Relaxed structures from a DFT study of these cases:
- Mo(CO)6 adsorbed on β-Si3N4(0001) with 6.0 Cl and 6.0 NH per nm²
- the reaction Mo(CO)6 → Mo(CO)5* + CO on β-Si3N4(0001) with 6.0 Cl and 6.0 NH per nm²

They can include metastable forms and reference structures, such as a clean host or a free molecule. Learned potentials proposed many of the starting structures, and made any amorphous part.

A slab (C6Cl9H27MoN60O6Si45), relaxed in r2SCAN+rVV10 with the first 60 atoms held:
154
Lattice="13.1581 0 0 -6.5791 11.3953 0 0 0 30" pbc="T T F"
H 10.907 0.976 6
H 6.859 1.361 6
H 1.971 1.461 6
H 4.328 4.775 6
H 0.28 5.159 6
H 8.55 5.26 6
H -2.251 8.573 6
H 6.859 8.958 6
H 1.971 9.058 6
H 4.546 1.866 6.36
H -0.657 2.727 6.36
H 9.268 3.005 6.359
H -2.033 5.664 6.36
H 5.922 6.525 6.36
H 2.69 6.803 6.359
H 4.546 9.463 6.36
H -0.657 10.323 6.36
H -3.89 10.602 6.359
N 8.772 0 7.197
Si 10.487 0.212 7.197
Si 7.731 1.378 7.197
Si 1.52 2.207 7.197
N -0.203 2.392 7.197
N 4.609 2.426 7.197
N 8.752 2.779 7.197
N 2.193 3.798 7.197
Si 3.908 4.011 7.197
Si 1.152 5.177 7.197
Si 8.099 6.006 7.197
N -1.97 6.225 7.197
N 6.376 6.19 7.197
N 2.173 6.577 7.197
N -4.386 7.597 7.197
Si -2.672 7.809 7.197
Si 7.731 8.975 7.197
Si 1.52 9.804 7.197
N -0.203 9.989 7.197
N 4.609 10.023 7.197
N -4.406 10.375 7.197
N 4.386 0 8.649
N 10.985 1.02 8.649
N 1.97 1.372 8.649
N 6.782 1.406 8.649
Si 5.059 1.591 8.649
Si -1.152 2.42 8.649
Si 9.251 3.586 8.649
N -2.193 3.798 8.649
N 4.406 4.818 8.649
N 0.203 5.205 8.649
N 8.549 5.171 8.649
Si -1.52 5.39 8.649
Si 5.427 6.218 8.649
Si 2.672 7.384 8.649
N 4.386 7.597 8.649
N -2.173 8.617 8.649
N 1.97 8.969 8.649
N 6.782 9.003 8.649
Si 5.059 9.188 8.649
Si -1.152 10.017 8.649
Si -3.908 11.183 8.649
N 8.772 0 10.104
Si 10.488 0.206 10.099
Si 7.736 1.384 10.098
Si 1.512 2.209 10.098
N -0.215 2.389 10.098
N 4.617 2.418 10.098
N 8.755 2.79 10.097
N 2.193 3.799 10.106
Si 3.909 4.003 10.098
Si 1.157 5.183 10.098
Si 8.092 6.008 10.098
N -1.961 6.217 10.098
N 6.365 6.187 10.097
N 2.176 6.588 10.098
N -4.386 7.597 10.105
Si -2.669 7.803 10.098
Si 7.736 8.981 10.098
Si 1.513 9.806 10.099
N -0.214 9.985 10.098
N 4.618 10.016 10.098
N -4.404 10.387 10.097
N 4.386 0 11.647
N 10.969 1.025 11.551
N 1.983 1.384 11.55
N 6.786 1.39 11.551
Si 5.07 1.587 11.558
Si -1.161 2.413 11.558
Si 9.248 3.596 11.557
N -2.193 3.799 11.647
N 4.389 4.824 11.55
N 0.207 5.188 11.55
N 8.561 5.182 11.551
Si -1.51 5.386 11.557
Si 5.419 6.212 11.557
Si 2.67 7.396 11.558
N 4.386 7.597 11.647
N -2.189 8.622 11.551
N 1.982 8.98 11.551
N 6.786 8.987 11.551
Si 5.069 9.185 11.557
Si -1.16 10.01 11.558
Si -3.909 11.193 11.557
N -0.142 2.395 12.923
N 4.576 2.478 12.923
N 8.722 2.725 12.922
N 6.438 6.192 12.921
N -2.003 6.278 12.922
N 2.145 6.523 12.923
N -0.142 9.99 12.922
N 4.578 10.076 12.922
N -4.435 10.32 12.921
Si 10.465 0.22 12.994
Si 7.735 1.356 12.994
Si 1.535 2.223 12.991
Si 3.886 4.017 12.991
Si 1.157 5.156 12.991
Si 8.116 6.021 12.993
Si -2.693 7.817 12.993
Si 7.735 8.953 12.993
Si 1.537 9.82 12.994
N 8.772 0 13.058
N 2.193 3.798 13.066
N -4.386 7.597 13.061
H 4.589 1.957 13.791
H -0.6 2.646 13.79
H 9.182 2.986 13.785
H -2.015 5.746 13.782
H 5.983 6.47 13.782
H 2.591 6.794 13.79
H 4.575 9.548 13.785
H -0.598 10.255 13.785
H -3.967 10.575 13.782
Cl 10.969 1.098 14.794
Cl 2.043 1.339 14.791
Cl 6.723 1.353 14.794
Cl 4.397 4.899 14.791
Cl 8.626 5.146 14.797
Cl 0.138 5.158 14.792
Cl -2.191 8.696 14.797
Cl 2.046 8.944 14.794
Cl 6.723 8.948 14.797
O 4.37 2.231 17.062
O -0.244 2.695 17.069
O 2.456 6.465 17.068
C 3.584 2.805 17.659
C 0.645 3.095 17.663
C 2.361 5.497 17.665
Mo 2.199 3.797 18.811
C 2.037 2.13 19.998
C 3.723 4.486 20.003
C 0.837 4.759 20.009
O 1.943 1.208 20.663
O 4.568 4.865 20.67
O 0.081 5.286 20.682

A slab (C6Cl9H27MoN60O6Si45), relaxed in r2SCAN+rVV10 with the first 60 atoms held:
154
Lattice="13.1581 0 0 -6.5791 11.3953 0 0 0 30" pbc="T T F"
H 10.907 0.976 6
H 6.859 1.361 6
H 1.971 1.461 6
H 4.328 4.775 6
H 0.28 5.159 6
H 8.55 5.26 6
H -2.251 8.573 6
H 6.859 8.958 6
H 1.971 9.058 6
H 4.546 1.866 6.36
H -0.657 2.727 6.36
H 9.268 3.005 6.359
H -2.033 5.664 6.36
H 5.922 6.525 6.36
H 2.69 6.803 6.359
H 4.546 9.463 6.36
H -0.657 10.323 6.36
H -3.89 10.602 6.359
N 8.772 0 7.197
Si 10.487 0.212 7.197
Si 7.731 1.378 7.197
Si 1.52 2.207 7.197
N -0.203 2.392 7.197
N 4.609 2.426 7.197
N 8.752 2.779 7.197
N 2.193 3.798 7.197
Si 3.908 4.011 7.197
Si 1.152 5.177 7.197
Si 8.099 6.006 7.197
N -1.97 6.225 7.197
N 6.376 6.19 7.197
N 2.173 6.577 7.197
N -4.386 7.597 7.197
Si -2.672 7.809 7.197
Si 7.731 8.975 7.197
Si 1.52 9.804 7.197
N -0.203 9.989 7.197
N 4.609 10.023 7.197
N -4.406 10.375 7.197
N 4.386 0 8.649
N 10.985 1.02 8.649
N 1.97 1.372 8.649
N 6.782 1.406 8.649
Si 5.059 1.591 8.649
Si -1.152 2.42 8.649
Si 9.251 3.586 8.649
N -2.193 3.798 8.649
N 4.406 4.818 8.649
N 0.203 5.205 8.649
N 8.549 5.171 8.649
Si -1.52 5.39 8.649
Si 5.427 6.218 8.649
Si 2.672 7.384 8.649
N 4.386 7.597 8.649
N -2.173 8.617 8.649
N 1.97 8.969 8.649
N 6.782 9.003 8.649
Si 5.059 9.188 8.649
Si -1.152 10.017 8.649
Si -3.908 11.183 8.649
N 8.772 0 10.105
Si 10.489 0.205 10.098
Si 7.736 1.384 10.098
Si 1.512 2.209 10.098
N -0.215 2.389 10.097
N 4.618 2.418 10.099
N 8.754 2.79 10.098
N 2.193 3.798 10.105
Si 3.909 4.003 10.098
Si 1.156 5.182 10.098
Si 8.091 6.008 10.098
N -1.962 6.217 10.098
N 6.364 6.187 10.098
N 2.176 6.587 10.097
N -4.386 7.597 10.105
Si -2.67 7.803 10.098
Si 7.736 8.981 10.098
Si 1.513 9.806 10.098
N -0.214 9.986 10.098
N 4.617 10.015 10.097
N -4.403 10.387 10.098
N 1.983 8.98 11.55
N 4.387 0.001 11.648
N 10.969 1.025 11.55
N 1.982 1.384 11.55
N 6.787 1.391 11.551
Si 5.07 1.588 11.559
Si -1.162 2.414 11.556
Si 9.247 3.597 11.559
N -2.195 3.799 11.647
N 4.39 4.822 11.551
N 0.206 5.188 11.55
N 8.56 5.183 11.551
Si -1.511 5.386 11.557
Si 5.419 6.21 11.558
Si 2.669 7.394 11.557
N 4.386 7.595 11.647
N -2.189 8.623 11.55
N 6.786 8.986 11.55
Si 5.069 9.183 11.556
Si -1.159 10.01 11.557
Si -3.909 11.194 11.557
N -0.144 2.395 12.92
N 4.579 2.479 12.926
N 8.722 2.726 12.926
N 6.436 6.191 12.924
N -2.002 6.28 12.922
N 2.141 6.522 12.922
N -0.14 9.989 12.922
N 4.578 10.074 12.921
N -4.435 10.323 12.921
Si 10.469 0.218 12.993
Si 7.739 1.354 12.99
Si 1.534 2.22 12.993
Si 3.883 4.016 12.991
Si 1.155 5.153 12.993
Si 8.115 6.025 12.99
Si -2.694 7.819 12.992
Si 7.734 8.956 12.993
Si 1.539 9.819 12.992
N 8.775 -0.001 13.058
N 2.191 3.797 13.06
N -4.386 7.6 13.058
H 4.562 1.948 13.788
H -0.602 2.651 13.785
H 9.189 2.978 13.788
H -2 5.752 13.786
H 5.984 6.469 13.786
H 2.597 6.788 13.785
H 4.585 9.549 13.786
H -0.597 10.251 13.785
H -3.983 10.591 13.786
Cl 10.972 1.092 14.794
Cl 2.038 1.348 14.794
Cl 6.721 1.342 14.792
Cl 4.384 4.904 14.793
Cl 0.144 5.149 14.797
Cl 8.631 5.15 14.793
Cl -2.192 8.697 14.797
Cl 2.048 8.946 14.797
Cl 6.725 8.949 14.795
O 4.461 2.12 17.013
O 9.054 2.782 17.014
O 6.202 6.393 17.129
C 5.228 2.699 17.63
C 8.152 3.11 17.632
C 6.34 5.422 17.713
Mo 6.577 3.7 18.811
C 6.81 1.988 19.922
C 5.033 4.292 20.032
C 7.903 4.677 20.04
O 6.943 1.032 20.53
O 4.179 4.624 20.712
O 8.637 5.217 20.727

A slab (C6Cl9H27MoN60O6Si45), relaxed in r2SCAN+rVV10 with the first 60 atoms held:
154
Lattice="13.1581 0 0 -6.5791 11.3953 0 0 0 30" pbc="T T F"
H 10.907 0.976 6
H 6.859 1.361 6
H 1.971 1.461 6
H 4.328 4.775 6
H 0.28 5.159 6
H 8.55 5.26 6
H -2.251 8.573 6
H 6.859 8.958 6
H 1.971 9.058 6
H 4.546 1.866 6.36
H -0.657 2.727 6.36
H 9.268 3.005 6.359
H -2.033 5.664 6.36
H 5.922 6.525 6.36
H 2.69 6.803 6.359
H 4.546 9.463 6.36
H -0.657 10.323 6.36
H -3.89 10.602 6.359
N 8.772 0 7.197
Si 10.487 0.212 7.197
Si 7.731 1.378 7.197
Si 1.52 2.207 7.197
N -0.203 2.392 7.197
N 4.609 2.426 7.197
N 8.752 2.779 7.197
N 2.193 3.798 7.197
Si 3.908 4.011 7.197
Si 1.152 5.177 7.197
Si 8.099 6.006 7.197
N -1.97 6.225 7.197
N 6.376 6.19 7.197
N 2.173 6.577 7.197
N -4.386 7.597 7.197
Si -2.672 7.809 7.197
Si 7.731 8.975 7.197
Si 1.52 9.804 7.197
N -0.203 9.989 7.197
N 4.609 10.023 7.197
N -4.406 10.375 7.197
N 4.386 0 8.649
N 10.985 1.02 8.649
N 1.97 1.372 8.649
N 6.782 1.406 8.649
Si 5.059 1.591 8.649
Si -1.152 2.42 8.649
Si 9.251 3.586 8.649
N -2.193 3.798 8.649
N 4.406 4.818 8.649
N 0.203 5.205 8.649
N 8.549 5.171 8.649
Si -1.52 5.39 8.649
Si 5.427 6.218 8.649
Si 2.672 7.384 8.649
N 4.386 7.597 8.649
N -2.173 8.617 8.649
N 1.97 8.969 8.649
N 6.782 9.003 8.649
Si 5.059 9.188 8.649
Si -1.152 10.017 8.649
Si -3.908 11.183 8.649
N 8.771 0 10.105
Si 10.488 0.204 10.098
Si 7.735 1.384 10.098
Si 1.513 2.209 10.099
N -0.214 2.388 10.096
N 4.618 2.418 10.099
N 8.754 2.789 10.096
N 2.193 3.798 10.105
Si 3.91 4.003 10.099
Si 1.158 5.182 10.098
Si 8.091 6.009 10.098
N -1.961 6.218 10.096
N 6.364 6.187 10.098
N 2.177 6.588 10.098
N -4.386 7.598 10.105
Si -2.669 7.803 10.098
Si 7.736 8.982 10.099
Si 1.511 9.806 10.099
N -0.215 9.985 10.099
N 4.617 10.014 10.098
N -4.403 10.388 10.099
N 10.969 1.023 11.55
N 0.208 5.189 11.55
N 8.56 5.182 11.549
N 4.386 0 11.647
N 1.979 1.383 11.553
N 6.787 1.393 11.553
Si 5.07 1.587 11.56
Si -1.163 2.413 11.552
Si 9.251 3.599 11.552
N -2.193 3.798 11.635
N 4.39 4.821 11.553
Si -1.508 5.383 11.552
Si 5.418 6.21 11.558
Si 2.669 7.396 11.559
N 4.386 7.597 11.648
N -2.188 8.619 11.553
N 1.979 8.981 11.553
N 6.788 8.989 11.553
Si 5.07 9.184 11.558
Si -1.161 10.009 11.56
Si -3.91 11.195 11.56
N -0.149 2.402 12.917
N 4.574 2.474 12.927
N 8.734 2.726 12.916
N 6.436 6.19 12.923
N -2.006 6.266 12.916
N 2.143 6.524 12.923
N -0.145 9.995 12.927
N 4.578 10.076 12.923
N -4.43 10.321 12.927
Si 10.466 0.22 12.993
Si 7.743 1.363 12.991
Si 1.527 2.226 12.992
Si 3.885 4.014 12.995
Si 1.155 5.156 12.993
Si 8.115 6.02 12.993
Si -2.692 7.806 12.991
Si 7.739 8.954 12.995
Si 1.534 9.822 12.995
N 8.773 0.001 13.059
N 2.192 3.799 13.06
N -4.386 7.595 13.059
H 4.57 1.942 13.789
H -0.608 2.66 13.781
H 9.185 2.996 13.781
H -1.997 5.742 13.781
H 5.98 6.455 13.787
H 2.599 6.788 13.787
H 4.576 9.548 13.787
H -0.602 10.267 13.789
H -3.964 10.58 13.789
Cl 10.969 1.097 14.797
Cl 2.002 1.356 14.802
Cl 6.753 1.388 14.8
Cl 4.387 4.892 14.8
Cl 8.623 5.145 14.797
Cl 0.144 5.152 14.797
Cl -2.176 8.651 14.799
Cl 2.042 8.948 14.801
Cl 6.727 8.949 14.8
O -2.186 11.385 16.292
C 4.318 0.002 17.432
O 2.329 2.638 19.212
C 3.003 1.723 19.316
O -4.994 9.619 19.341
O 6.804 1.913 19.449
C -4.059 10.271 19.4
Mo 4.2 0.058 19.466
C 5.875 1.25 19.473
O -0.564 8.825 19.602
C -1.207 9.767 19.566
C 4.102 0.144 21.524
O 4.05 0.199 22.662

A slab (C6Cl9H27MoN60O6Si45), relaxed in r2SCAN+rVV10 with the first 60 atoms held:
154
Lattice="13.1581 0 0 -6.5791 11.3953 0 0 0 30" pbc="T T F"
H 10.907 0.976 6
H 6.859 1.361 6
H 1.971 1.461 6
H 4.328 4.775 6
H 0.28 5.159 6
H 8.55 5.26 6
H -2.251 8.573 6
H 6.859 8.958 6
H 1.971 9.058 6
H 4.546 1.866 6.36
H -0.657 2.727 6.36
H 9.268 3.005 6.359
H -2.033 5.664 6.36
H 5.922 6.525 6.36
H 2.69 6.803 6.359
H 4.546 9.463 6.36
H -0.657 10.323 6.36
H -3.89 10.602 6.359
N 8.772 0 7.197
Si 10.487 0.212 7.197
Si 7.731 1.378 7.197
Si 1.52 2.207 7.197
N -0.203 2.392 7.197
N 4.609 2.426 7.197
N 8.752 2.779 7.197
N 2.193 3.798 7.197
Si 3.908 4.011 7.197
Si 1.152 5.177 7.197
Si 8.099 6.006 7.197
N -1.97 6.225 7.197
N 6.376 6.19 7.197
N 2.173 6.577 7.197
N -4.386 7.597 7.197
Si -2.672 7.809 7.197
Si 7.731 8.975 7.197
Si 1.52 9.804 7.197
N -0.203 9.989 7.197
N 4.609 10.023 7.197
N -4.406 10.375 7.197
N 4.386 0 8.649
N 10.985 1.02 8.649
N 1.97 1.372 8.649
N 6.782 1.406 8.649
Si 5.059 1.591 8.649
Si -1.152 2.42 8.649
Si 9.251 3.586 8.649
N -2.193 3.798 8.649
N 4.406 4.818 8.649
N 0.203 5.205 8.649
N 8.549 5.171 8.649
Si -1.52 5.39 8.649
Si 5.427 6.218 8.649
Si 2.672 7.384 8.649
N 4.386 7.597 8.649
N -2.173 8.617 8.649
N 1.97 8.969 8.649
N 6.782 9.003 8.649
Si 5.059 9.188 8.649
Si -1.152 10.017 8.649
Si -3.908 11.183 8.649
N 8.772 0 10.105
Si 10.489 0.205 10.098
Si 7.736 1.384 10.098
Si 1.512 2.209 10.098
N -0.215 2.389 10.098
N 4.618 2.419 10.098
N 8.754 2.79 10.098
N 2.193 3.798 10.104
Si 3.909 4.003 10.098
Si 1.156 5.182 10.098
Si 8.091 6.008 10.098
N -1.962 6.217 10.098
N 6.364 6.187 10.098
N 2.176 6.588 10.098
N -4.386 7.597 10.105
Si -2.67 7.803 10.098
Si 7.736 8.981 10.098
Si 1.513 9.806 10.098
N -0.214 9.986 10.098
N 4.617 10.015 10.098
N -4.403 10.387 10.098
N 4.387 0.001 11.648
N 10.968 1.025 11.55
N 1.983 1.384 11.55
N 6.787 1.391 11.551
Si 5.07 1.588 11.559
Si -1.161 2.413 11.557
Si 9.248 3.597 11.559
N -2.194 3.799 11.648
N 4.39 4.823 11.55
N 0.206 5.188 11.55
N 8.56 5.182 11.551
Si -1.51 5.386 11.557
Si 5.419 6.211 11.558
Si 2.669 7.394 11.557
N 4.386 7.596 11.647
N -2.19 8.623 11.55
N 1.983 8.98 11.55
N 6.786 8.986 11.55
Si 5.069 9.183 11.557
Si -1.159 10.01 11.557
Si -3.909 11.194 11.557
N -0.143 2.393 12.922
N 4.578 2.48 12.924
N 8.722 2.726 12.925
N 6.437 6.191 12.924
N -2.001 6.28 12.922
N 2.141 6.523 12.922
N -0.14 9.988 12.922
N 4.578 10.075 12.921
N -4.435 10.323 12.921
Si 10.468 0.219 12.993
Si 7.738 1.355 12.99
Si 1.535 2.221 12.993
Si 3.883 4.017 12.99
Si 1.155 5.154 12.992
Si 8.115 6.024 12.99
Si -2.694 7.819 12.992
Si 7.734 8.956 12.993
Si 1.539 9.819 12.993
N 8.774 -0.001 13.059
N 2.191 3.797 13.059
N -4.386 7.599 13.059
H 4.563 1.948 13.786
H -0.601 2.65 13.786
H 9.19 2.977 13.786
H -1.999 5.752 13.786
H 5.984 6.47 13.786
H 2.597 6.788 13.785
H 4.584 9.549 13.786
H -0.598 10.251 13.786
H -3.983 10.591 13.786
Cl 10.968 1.095 14.795
Cl 6.721 1.345 14.792
Cl 2.046 1.35 14.795
Cl 4.383 4.904 14.791
Cl 0.144 5.148 14.797
Cl 8.633 5.148 14.792
Cl -2.192 8.696 14.797
Cl 2.048 8.946 14.797
Cl 6.725 8.95 14.795
O 4.499 2.158 17.114
O 9.072 2.814 17.081
O 6.21 6.433 17.091
C 5.261 2.755 17.719
C 8.176 3.166 17.695
C 6.358 5.48 17.702
Mo 6.609 3.803 18.862
C 7.941 4.845 20.027
C 6.847 2.151 20.06
C 5.07 4.439 20.063
O 6.974 1.235 20.728
O 4.217 4.792 20.733
O 8.681 5.427 20.672

A slab (C6Cl9H27MoN60O6Si45), relaxed in r2SCAN+rVV10 with the first 60 atoms held:
154
Lattice="13.1581 0 0 -6.5791 11.3953 0 0 0 30" pbc="T T F"
H 10.907 0.976 6
H 6.859 1.361 6
H 1.971 1.461 6
H 4.328 4.775 6
H 0.28 5.159 6
H 8.55 5.26 6
H -2.251 8.573 6
H 6.859 8.958 6
H 1.971 9.058 6
H 4.546 1.866 6.36
H -0.657 2.727 6.36
H 9.268 3.005 6.359
H -2.033 5.664 6.36
H 5.922 6.525 6.36
H 2.69 6.803 6.359
H 4.546 9.463 6.36
H -0.657 10.323 6.36
H -3.89 10.602 6.359
N 8.772 0 7.197
Si 10.487 0.212 7.197
Si 7.731 1.378 7.197
Si 1.52 2.207 7.197
N -0.203 2.392 7.197
N 4.609 2.426 7.197
N 8.752 2.779 7.197
N 2.193 3.798 7.197
Si 3.908 4.011 7.197
Si 1.152 5.177 7.197
Si 8.099 6.006 7.197
N -1.97 6.225 7.197
N 6.376 6.19 7.197
N 2.173 6.577 7.197
N -4.386 7.597 7.197
Si -2.672 7.809 7.197
Si 7.731 8.975 7.197
Si 1.52 9.804 7.197
N -0.203 9.989 7.197
N 4.609 10.023 7.197
N -4.406 10.375 7.197
N 4.386 0 8.649
N 10.985 1.02 8.649
N 1.97 1.372 8.649
N 6.782 1.406 8.649
Si 5.059 1.591 8.649
Si -1.152 2.42 8.649
Si 9.251 3.586 8.649
N -2.193 3.798 8.649
N 4.406 4.818 8.649
N 0.203 5.205 8.649
N 8.549 5.171 8.649
Si -1.52 5.39 8.649
Si 5.427 6.218 8.649
Si 2.672 7.384 8.649
N 4.386 7.597 8.649
N -2.173 8.617 8.649
N 1.97 8.969 8.649
N 6.782 9.003 8.649
Si 5.059 9.188 8.649
Si -1.152 10.017 8.649
Si -3.908 11.183 8.649
N 8.772 0 10.105
Si 10.488 0.205 10.098
Si 7.736 1.384 10.098
Si 1.513 2.209 10.097
N -0.214 2.389 10.097
N 4.617 2.418 10.098
N 8.754 2.79 10.097
N 2.193 3.799 10.105
Si 3.91 4.004 10.099
Si 1.157 5.183 10.098
Si 8.091 6.008 10.098
N -1.962 6.217 10.097
N 6.364 6.187 10.098
N 2.176 6.588 10.098
N -4.386 7.597 10.105
Si -2.669 7.803 10.098
Si 7.736 8.981 10.099
Si 1.512 9.806 10.099
N -0.214 9.985 10.098
N 4.618 10.015 10.098
N -4.404 10.387 10.097
N 10.968 1.025 11.55
N 1.983 1.383 11.549
N 4.386 0 11.647
N 6.786 1.39 11.551
Si 5.07 1.587 11.558
Si -1.161 2.413 11.555
Si 9.249 3.597 11.556
N -2.193 3.799 11.645
N 4.39 4.823 11.551
N 0.207 5.188 11.551
N 8.561 5.182 11.55
Si -1.509 5.385 11.556
Si 5.419 6.212 11.558
Si 2.669 7.395 11.559
N 4.386 7.597 11.648
N -2.189 8.622 11.551
N 1.982 8.981 11.552
N 6.786 8.988 11.552
Si 5.069 9.185 11.558
Si -1.159 10.009 11.559
Si -3.908 11.193 11.557
N -0.143 2.394 12.919
N 4.576 2.477 12.922
N 8.724 2.726 12.921
N 6.437 6.191 12.923
N -2.002 6.276 12.921
N 2.142 6.523 12.923
N -0.142 9.991 12.924
N 4.579 10.078 12.923
N -4.434 10.322 12.922
Si 10.465 0.221 12.993
Si 7.736 1.358 12.993
Si 1.535 2.225 12.986
Si 3.887 4.018 12.993
Si 1.155 5.155 12.994
Si 8.116 6.021 12.993
Si -2.693 7.815 12.993
Si 7.736 8.954 12.994
Si 1.537 9.82 12.994
N 8.773 0.001 13.06
N 2.193 3.799 13.061
N -4.386 7.597 13.06
H 4.584 1.951 13.787
H -0.599 2.658 13.783
H 9.181 2.989 13.784
H -1.999 5.749 13.785
H 5.981 6.457 13.786
H 2.597 6.788 13.788
H 4.579 9.551 13.787
H -0.598 10.258 13.788
H -3.958 10.57 13.78
Cl 10.969 1.1 14.796
Cl 2.037 1.346 14.792
Cl 6.727 1.355 14.795
Cl 4.391 4.892 14.798
Cl 0.142 5.146 14.796
Cl 8.626 5.147 14.797
Cl -2.191 8.692 14.794
Cl 2.049 8.946 14.797
Cl 6.728 8.955 14.799
O -2.106 11.34 16.787
O 2.248 3.909 17.401
O 6.526 11.379 17.397
C 3.749 0.375 17.561
C 0.853 0.398 17.953
C 2.335 2.914 17.951
Mo 2.48 1.134 18.977
C 4.108 1.855 19.999
C -3.972 10.762 20.014
C 1.238 1.887 20.434
O 5.018 2.251 20.562
O -3.903 9.779 20.589
O 0.559 2.305 21.251

A slab (C6Cl9H27MoN60O6Si45), relaxed in r2SCAN+rVV10 with the first 60 atoms held:
154
Lattice="13.1581 0 0 -6.5791 11.3953 0 0 0 30" pbc="T T F"
H 10.907 0.976 6
H 6.859 1.361 6
H 1.971 1.461 6
H 4.328 4.775 6
H 0.28 5.159 6
H 8.55 5.26 6
H -2.251 8.573 6
H 6.859 8.958 6
H 1.971 9.058 6
H 4.546 1.866 6.36
H -0.657 2.727 6.36
H 9.268 3.005 6.359
H -2.033 5.664 6.36
H 5.922 6.525 6.36
H 2.69 6.803 6.359
H 4.546 9.463 6.36
H -0.657 10.323 6.36
H -3.89 10.602 6.359
N 8.772 0 7.197
Si 10.487 0.212 7.197
Si 7.731 1.378 7.197
Si 1.52 2.207 7.197
N -0.203 2.392 7.197
N 4.609 2.426 7.197
N 8.752 2.779 7.197
N 2.193 3.798 7.197
Si 3.908 4.011 7.197
Si 1.152 5.177 7.197
Si 8.099 6.006 7.197
N -1.97 6.225 7.197
N 6.376 6.19 7.197
N 2.173 6.577 7.197
N -4.386 7.597 7.197
Si -2.672 7.809 7.197
Si 7.731 8.975 7.197
Si 1.52 9.804 7.197
N -0.203 9.989 7.197
N 4.609 10.023 7.197
N -4.406 10.375 7.197
N 4.386 0 8.649
N 10.985 1.02 8.649
N 1.97 1.372 8.649
N 6.782 1.406 8.649
Si 5.059 1.591 8.649
Si -1.152 2.42 8.649
Si 9.251 3.586 8.649
N -2.193 3.798 8.649
N 4.406 4.818 8.649
N 0.203 5.205 8.649
N 8.549 5.171 8.649
Si -1.52 5.39 8.649
Si 5.427 6.218 8.649
Si 2.672 7.384 8.649
N 4.386 7.597 8.649
N -2.173 8.617 8.649
N 1.97 8.969 8.649
N 6.782 9.003 8.649
Si 5.059 9.188 8.649
Si -1.152 10.017 8.649
Si -3.908 11.183 8.649
N 8.772 0 10.105
Si 10.488 0.205 10.098
Si 7.735 1.384 10.098
Si 1.512 2.209 10.098
N -0.214 2.388 10.097
N 4.618 2.419 10.098
N 8.754 2.79 10.097
N 2.193 3.798 10.105
Si 3.91 4.004 10.099
Si 1.157 5.182 10.098
Si 8.091 6.008 10.098
N -1.962 6.217 10.097
N 6.364 6.186 10.098
N 2.177 6.588 10.098
N -4.387 7.597 10.104
Si -2.67 7.803 10.098
Si 7.736 8.981 10.099
Si 1.512 9.806 10.099
N -0.215 9.986 10.098
N 4.617 10.015 10.098
N -4.404 10.387 10.098
N 0.207 5.188 11.55
N 8.561 5.182 11.549
N 4.385 0 11.648
N 10.968 1.025 11.55
N 1.982 1.384 11.551
N 6.786 1.39 11.551
Si 5.069 1.587 11.558
Si -1.161 2.413 11.556
Si 9.249 3.598 11.555
N -2.193 3.798 11.644
N 4.39 4.823 11.552
Si -1.51 5.385 11.555
Si 5.42 6.211 11.558
Si 2.67 7.395 11.558
N 4.386 7.597 11.648
N -2.19 8.622 11.551
N 1.982 8.981 11.552
N 6.786 8.988 11.551
Si 5.069 9.185 11.558
Si -1.161 10.009 11.558
Si -3.91 11.193 11.559
N -0.144 2.394 12.921
N 4.576 2.478 12.923
N 8.724 2.725 12.92
N 6.438 6.189 12.923
N -2.004 6.275 12.918
N 2.143 6.523 12.923
N -0.142 9.991 12.924
N 4.578 10.077 12.923
N -4.436 10.322 12.924
Si 10.465 0.221 12.993
Si 7.738 1.358 12.99
Si 1.534 2.224 12.991
Si 3.884 4.017 12.992
Si 1.153 5.156 12.994
Si 8.118 6.02 12.992
Si -2.693 7.815 12.993
Si 7.736 8.953 12.993
Si 1.536 9.82 12.994
N 8.772 0.001 13.061
N 2.192 3.799 13.063
N -4.387 7.597 13.058
H 4.567 1.945 13.784
H -0.6 2.664 13.783
H 9.175 2.994 13.785
H -2.001 5.749 13.782
H 5.984 6.46 13.786
H 2.595 6.79 13.788
H 4.578 9.549 13.786
H -0.602 10.248 13.789
H -3.965 10.573 13.785
Cl 10.967 1.099 14.797
Cl 2.04 1.348 14.796
Cl 6.73 1.363 14.797
Cl 4.392 4.891 14.8
Cl 8.63 5.147 14.793
Cl 0.137 5.152 14.791
Cl -2.19 8.686 14.794
Cl 2.046 8.946 14.798
Cl 6.723 8.946 14.797
O -2.201 11.334 16.736
O 2.086 3.897 17.348
O 6.688 3.898 17.314
C 4.386 0.802 17.484
C 5.86 3.324 17.849
C 2.921 3.323 17.87
Mo 4.399 2.303 18.877
C 2.962 1.29 19.937
C 5.857 1.292 19.909
C 4.407 3.776 20.312
O 2.167 0.723 20.528
O 6.664 0.725 20.484
O 4.409 4.589 21.112
